Relaxed structures: P42/mnm MgH2(101) on I-42d CuInSe2(110)

4 cells of MgH2(101) on 2 of CuInSe2(110), with [11-1] along [1-11]; the film is strained by +1.9% and −2.9% in the plane and +0.4% along its normal. The learned potential PET-MAD placed the film on the substrate, for up to three pairs of terminations. DFT then relaxed up to 6 Å on each side of the interface, with the rest of the substrate held and the rest of the film rigid, and the same atoms of each slab alone.

The interface (22 Cu, 128 H, 22 In, 64 Mg and 44 Se atoms), relaxed in r2SCAN+rVV10:
280
Lattice="7.1032 0 0 2.323 13.3781 0 0 0 56" pbc="T T F"
Se 2.553 0.927 7.314
Se 7.266 7.616 7.314
Se 4.715 4.078 7.481
Se 2.325 10.767 7.481
Cu 2.667 3.074 8.202
In 5.195 6.515 8.185
Cu 7.38 9.763 8.202
In 2.805 13.204 8.185
Cu 3.309 0.126 9.423
Cu 8.022 6.815 9.423
Se 1.193 4.343 9.526
Se 5.906 11.032 9.526
In 5.916 3.265 9.628
In 3.526 9.954 9.628
Se 5.732 0.689 9.758
Se 3.342 7.378 9.758
Se 2.285 0.762 11.527
Se 6.998 7.451 11.527
Cu 4.705 6.684 11.634
Cu 9.418 13.373 11.634
In 2.359 3.377 11.65
In 7.072 10.066 11.65
Se 4.801 4.273 11.784
Se 2.411 10.962 11.784
Se 5.988 0.937 13.575
Se 3.598 7.626 13.575
In 3.552 0 13.698
Cu 5.908 3.345 13.698
In 1.161 6.689 13.698
Cu 3.518 10.034 13.698
Se 1.099 4.08 13.822
Se 5.812 10.769 13.822
Se 4.65 4.08 15.62
Se 2.26 10.769 15.62
In 0 0 15.744
Cu 2.357 3.345 15.744
In 4.713 6.689 15.744
Cu 7.07 10.034 15.744
Se 2.436 0.937 15.868
Se 7.149 7.626 15.868
Se 1.241 4.282 17.666
Se 5.954 10.971 17.666
Cu 3.552 0 17.79
In 5.908 3.345 17.79
Cu 1.161 6.689 17.79
In 3.518 10.034 17.79
Se 5.845 0.735 17.913
Se 3.455 7.424 17.913
Se 2.294 0.735 19.712
Se 7.007 7.424 19.712
Cu 0 0 19.835
In 2.357 3.345 19.835
Cu 4.713 6.689 19.835
In 7.07 10.034 19.835
Se 4.793 4.282 19.959
Se 2.403 10.971 19.959
Se 5.988 0.937 21.758
Se 3.598 7.626 21.758
In 3.552 0 21.881
Cu 5.908 3.345 21.881
In 1.161 6.689 21.881
Cu 3.518 10.034 21.881
Se 1.099 4.08 22.005
Se 5.812 10.769 22.005
Se 2.209 10.865 23.7
Se 4.631 4.034 23.808
Cu 2.345 3.308 23.899
In 4.715 6.64 23.903
Cu 7.1 9.971 23.859
In 0.02 0.096 23.987
Se 2.51 0.927 24.107
Se 7.14 7.598 24.062
Se 5.931 11.063 25.642
Se 1.13 4.297 25.732
In 3.56 10.026 25.723
Cu 3.739 0.084 26.039
In 5.819 3.375 26.05
Cu 8.19 6.685 26.048
Se 3.388 7.471 25.991
Se 6.046 0.767 26.311
In 6.912 9.973 27.745
In 2.225 3.17 27.773
Se 2.301 10.814 27.84
Se 4.414 4.579 27.922
Cu 4.546 7.113 28.043
Se 7.054 7.436 28.052
Cu 2.697 13.224 28.132
Se 2.693 0.648 28.155
H 5.544 10.303 28.91
H 0.955 3.349 29.041
H 3.924 7.683 29.422
H 2.32 13.097 29.68
H 2.022 5.831 29.8
H 5.34 2.237 29.906
H 7.488 11.631 29.99
H 6.473 5.056 30.201
Mg 1.905 7.574 30.249
Mg 4.1 0.878 30.433
Mg 5.599 6.995 30.41
Mg 2.181 11.216 30.437
Mg 7.056 1.315 30.523
Mg 4.89 4.078 30.468
Mg 1.159 4.491 30.593
Mg 5.826 11.132 30.552
H 2.987 3.711 31.045
H 1.658 9.367 30.982
H 3.984 10.725 31.096
H 5.494 12.8 31.178
H 0.497 2.807 31.345
H 4.459 5.801 31.287
H 7.178 7.354 31.282
H 5.627 0.509 31.458
H 4.691 8.153 32.034
H 0.9 0.326 32.132
H 3.364 1.526 32.118
H 6.294 10.231 32.14
H 2.26 7.058 32.194
H 5.211 3.522 32.289
H 8.771 11.529 32.26
H 7.79 4.887 32.396
Mg 3.39 3.24 32.922
Mg 3.979 6.61 32.932
Mg 4.49 9.872 32.866
Mg 8.097 9.881 32.87
Mg 4.997 13.341 32.931
Mg 7.632 6.64 32.996
Mg 8.659 13.265 33.04
Mg 6.974 3.309 33.067
H 2.742 9.545 33.649
H 1.625 2.897 33.717
H 3.292 4.969 33.697
H 5.773 6.262 33.683
H 7.442 8.335 33.723
H 4.407 11.649 33.657
H 6.819 12.974 33.718
H 6.324 1.642 33.774
H 7.43 10.525 34.64
H 2.079 0.497 34.674
H 3.862 2.519 34.682
H 6.282 3.847 34.737
H 3.31 7.18 34.68
H 5.012 9.216 34.652
H 9.141 12.564 34.741
H 8.001 5.918 34.751
Mg 2.072 2.219 35.447
Mg 5.622 2.221 35.447
Mg 2.651 5.565 35.447
Mg 6.204 5.563 35.447
Mg 3.233 8.908 35.447
Mg 6.783 8.91 35.447
Mg 3.812 12.254 35.447
Mg 7.366 12.252 35.447
H 5.011 0.593 36.225
H 7.394 1.912 36.206
H 2.04 3.937 36.225
H 4.423 5.256 36.206
H 6.172 7.282 36.225
H 8.556 8.601 36.206
H 3.201 10.626 36.225
H 5.585 11.945 36.206
H 2.572 1.494 37.181
H 4.953 2.813 37.162
H 6.705 4.839 37.181
H 1.982 6.157 37.162
H 3.734 8.183 37.181
H 6.114 9.502 37.162
H 7.866 11.528 37.181
H 3.144 12.846 37.162
Mg 0.795 1.185 37.94
Mg 4.345 1.187 37.94
Mg 1.374 4.532 37.94
Mg 4.927 4.53 37.94
Mg 1.956 7.874 37.94
Mg 5.506 7.876 37.94
Mg 2.535 11.221 37.94
Mg 6.089 11.219 37.94
H 6.117 0.878 38.698
H 0.763 2.904 38.718
H 3.146 4.223 38.698
H 4.895 6.248 38.718
H 7.279 7.567 38.698
H 1.924 9.593 38.718
H 4.308 10.912 38.698
H 6.057 12.937 38.718
H 1.296 0.461 39.674
H 3.676 1.779 39.655
H 5.428 3.805 39.674
H 7.808 5.124 39.655
H 2.457 7.15 39.674
H 4.837 8.468 39.655
H 6.589 10.494 39.674
H 8.97 11.813 39.655
Mg 3.067 0.153 40.433
Mg 6.621 0.152 40.433
Mg 3.65 3.496 40.433
Mg 7.2 3.498 40.433
Mg 4.229 6.842 40.433
Mg 7.783 6.841 40.433
Mg 4.812 10.185 40.433
Mg 8.361 10.187 40.433
H 6.589 1.87 41.211
H 1.869 3.189 41.191
H 3.618 5.215 41.211
H 6.002 6.534 41.191
H 7.75 8.559 41.211
H 3.031 9.878 41.191
H 4.78 11.904 41.211
H 7.163 13.223 41.191
H 2.399 0.746 42.148
H 6.531 4.09 42.148
H 3.56 7.435 42.148
H 7.693 10.779 42.148
H 4.151 2.772 42.167
H 1.18 6.116 42.167
H 5.312 9.461 42.167
H 2.342 12.805 42.167
Mg 2.373 2.463 42.926
Mg 5.923 2.465 42.926
Mg 2.952 5.809 42.926
Mg 6.505 5.807 42.926
Mg 3.535 9.152 42.926
Mg 7.084 9.153 42.926
Mg 4.114 12.498 42.926
Mg 7.667 12.496 42.926
H 5.261 0.846 43.687
H 0.585 2.126 43.663
H 2.29 4.19 43.687
H 4.717 5.47 43.663
H 6.422 7.535 43.687
H 1.746 8.815 43.663
H 3.451 10.879 43.687
H 5.879 12.159 43.663
H 5.249 3.055 44.634
H 2.279 6.399 44.634
H 6.411 9.744 44.634
H 3.44 13.088 44.634
H 2.843 1.764 44.666
H 6.975 5.109 44.666
H 4.004 8.453 44.666
H 8.137 11.798 44.666
Mg 1.075 1.408 45.417
Mg 4.587 1.457 45.413
Mg 1.616 4.802 45.413
Mg 5.207 4.753 45.417
Mg 2.236 8.097 45.417
Mg 5.748 8.146 45.413
Mg 6.368 11.442 45.417
Mg 2.777 11.491 45.413
H 6.363 1.095 46.09
H 0.982 3.153 46.11
H 3.392 4.44 46.09
H 5.115 6.497 46.11
H 7.524 7.784 46.09
H 2.144 9.842 46.11
H 4.554 11.129 46.09
H 6.276 13.186 46.11
H 1.525 0.741 47.204
H 3.966 2.002 47.213
H 5.658 4.085 47.204
H 0.995 5.347 47.213
H 2.687 7.43 47.204
H 5.128 8.691 47.213
H 6.819 10.774 47.204
H 2.157 12.036 47.213
Mg 3.364 0.225 47.863
Mg 6.662 0.477 47.858
Mg 7.496 3.569 47.863
Mg 3.692 3.821 47.858
Mg 4.525 6.914 47.863
Mg 7.824 7.166 47.858
Mg 8.658 10.258 47.863
Mg 4.853 10.51 47.858
H 5.07 0 48.641
H 2.099 3.344 48.641
H 6.232 6.689 48.641
H 3.261 10.033 48.641
H 6.784 2.118 48.713
H 3.813 5.463 48.713
H 7.945 8.807 48.713
H 4.974 12.152 48.713

The strained slab of P42/mnm MgH2(101) alone (128 H and 64 Mg atoms), relaxed in r2SCAN+rVV10:
192
Lattice="7.1032 0 0 2.323 13.3781 0 0 0 33.6" pbc="T T F"
H 2.329 1.327 7.341
H 4.738 2.554 7.271
H 6.463 4.68 7.342
H 1.777 5.899 7.276
H 3.487 8.014 7.343
H 5.907 9.245 7.274
H 7.623 11.361 7.341
H 2.933 12.588 7.275
Mg 0.734 0.853 8.13
Mg 4.032 1.104 8.128
Mg 4.868 4.196 8.131
Mg 1.062 4.447 8.127
Mg 1.894 7.542 8.131
Mg 5.193 7.793 8.127
Mg 6.031 10.886 8.13
Mg 2.224 11.135 8.128
H 5.871 0.591 8.783
H 7.554 2.671 8.775
H 2.896 3.942 8.786
H 4.582 6.015 8.771
H 7.031 7.285 8.786
H 8.717 9.358 8.776
H 4.06 10.626 8.784
H 5.742 12.704 8.771
H 1.033 0.223 9.895
H 3.445 1.519 9.883
H 5.165 3.569 9.897
H 7.58 4.864 9.882
H 2.192 6.911 9.896
H 4.609 8.208 9.881
H 6.326 10.256 9.895
H 8.739 11.553 9.878
Mg 6.941 3.215 10.577
Mg 3.348 3.266 10.571
Mg 3.969 6.559 10.576
Mg 7.479 6.609 10.571
Mg 8.102 9.904 10.577
Mg 4.51 9.954 10.57
Mg 5.132 13.248 10.577
Mg 8.643 13.298 10.571
H 1.582 2.911 11.323
H 5.713 6.256 11.323
H 2.744 9.597 11.322
H 6.875 12.949 11.325
H 6.272 1.618 11.353
H 3.301 4.963 11.353
H 7.432 8.308 11.351
H 4.465 11.651 11.354
H 2.137 0.483 12.303
H 3.838 2.548 12.325
H 6.266 3.828 12.302
H 7.971 5.889 12.323
H 3.297 7.172 12.302
H 5 9.238 12.324
H 7.428 10.517 12.303
H 9.132 12.58 12.325
Mg 2.053 2.209 13.063
Mg 5.603 2.211 13.063
Mg 2.632 5.556 13.063
Mg 6.185 5.554 13.063
Mg 3.214 8.898 13.063
Mg 6.764 8.9 13.063
Mg 3.793 12.245 13.063
Mg 7.347 12.243 13.063
H 4.992 0.583 13.841
H 7.375 1.902 13.821
H 2.021 3.928 13.841
H 4.404 5.247 13.821
H 6.153 7.272 13.841
H 8.537 8.591 13.821
H 3.182 10.617 13.841
H 5.566 11.936 13.821
H 2.554 1.485 14.797
H 4.934 2.803 14.777
H 6.686 4.829 14.797
H 1.963 6.148 14.777
H 3.715 8.174 14.797
H 6.095 9.492 14.777
H 7.847 11.518 14.797
H 3.125 12.837 14.777
Mg 0.776 1.176 15.556
Mg 4.326 1.177 15.556
Mg 1.355 4.522 15.556
Mg 4.908 4.52 15.556
Mg 1.937 7.865 15.556
Mg 5.487 7.867 15.556
Mg 2.516 11.211 15.556
Mg 6.07 11.209 15.556
H 6.098 0.869 16.314
H 0.744 2.894 16.334
H 3.127 4.213 16.314
H 4.876 6.239 16.334
H 7.26 7.558 16.314
H 1.905 9.583 16.334
H 4.289 10.902 16.314
H 6.038 12.928 16.334
H 1.277 0.451 17.29
H 3.657 1.77 17.27
H 5.409 3.795 17.29
H 7.789 5.114 17.27
H 2.438 7.14 17.29
H 4.818 8.459 17.27
H 6.57 10.485 17.29
H 8.951 11.803 17.27
Mg 3.049 0.144 18.049
Mg 6.602 0.142 18.049
Mg 3.631 3.486 18.049
Mg 7.181 3.488 18.049
Mg 4.21 6.833 18.049
Mg 7.764 6.831 18.049
Mg 4.793 10.176 18.049
Mg 8.342 10.178 18.049
H 6.57 1.861 18.826
H 1.85 3.18 18.807
H 3.599 5.205 18.826
H 5.983 6.524 18.807
H 7.732 8.55 18.826
H 3.012 9.869 18.807
H 4.761 11.894 18.826
H 7.144 13.213 18.807
H 2.38 0.736 19.763
H 4.132 2.762 19.783
H 6.512 4.081 19.763
H 1.161 6.106 19.783
H 3.541 7.425 19.763
H 5.293 9.451 19.783
H 7.674 10.77 19.763
H 2.323 12.795 19.783
Mg 2.354 2.453 20.542
Mg 5.904 2.455 20.542
Mg 2.933 5.799 20.542
Mg 6.487 5.798 20.542
Mg 3.516 9.142 20.542
Mg 7.066 9.144 20.542
Mg 4.095 12.488 20.542
Mg 7.648 12.486 20.542
H 5.242 0.836 21.303
H 0.566 2.116 21.279
H 2.271 4.181 21.303
H 4.698 5.461 21.279
H 6.403 7.525 21.303
H 1.728 8.805 21.279
H 3.433 10.87 21.303
H 5.86 12.15 21.279
H 2.824 1.755 22.282
H 5.231 3.045 22.25
H 6.956 5.099 22.282
H 2.26 6.39 22.25
H 3.986 8.444 22.282
H 6.392 9.734 22.25
H 8.118 11.788 22.282
H 3.421 13.079 22.25
Mg 1.056 1.399 23.033
Mg 4.568 1.448 23.028
Mg 5.188 4.743 23.033
Mg 1.597 4.792 23.028
Mg 2.217 8.088 23.033
Mg 5.729 8.136 23.028
Mg 6.349 11.432 23.033
Mg 2.759 11.481 23.028
H 6.344 1.086 23.706
H 0.963 3.143 23.726
H 3.373 4.43 23.706
H 5.096 6.487 23.726
H 7.505 7.775 23.706
H 2.125 9.832 23.726
H 4.535 11.119 23.706
H 6.257 13.177 23.726
H 1.507 0.731 24.819
H 3.947 1.993 24.829
H 5.639 4.075 24.819
H 0.976 5.337 24.829
H 2.668 7.42 24.819
H 5.109 8.682 24.829
H 6.8 10.765 24.819
H 2.138 12.026 24.829
Mg 3.345 0.215 25.479
Mg 6.644 0.467 25.474
Mg 7.477 3.56 25.479
Mg 3.673 3.812 25.474
Mg 4.506 6.904 25.479
Mg 7.805 7.156 25.474
Mg 8.639 10.249 25.479
Mg 4.834 10.501 25.474
H 6.765 2.109 26.329
H 2.08 3.335 26.256
H 3.794 5.453 26.329
H 6.213 6.679 26.256
H 7.926 8.798 26.329
H 3.242 10.024 26.256
H 4.955 12.142 26.329
H 7.374 13.368 26.256
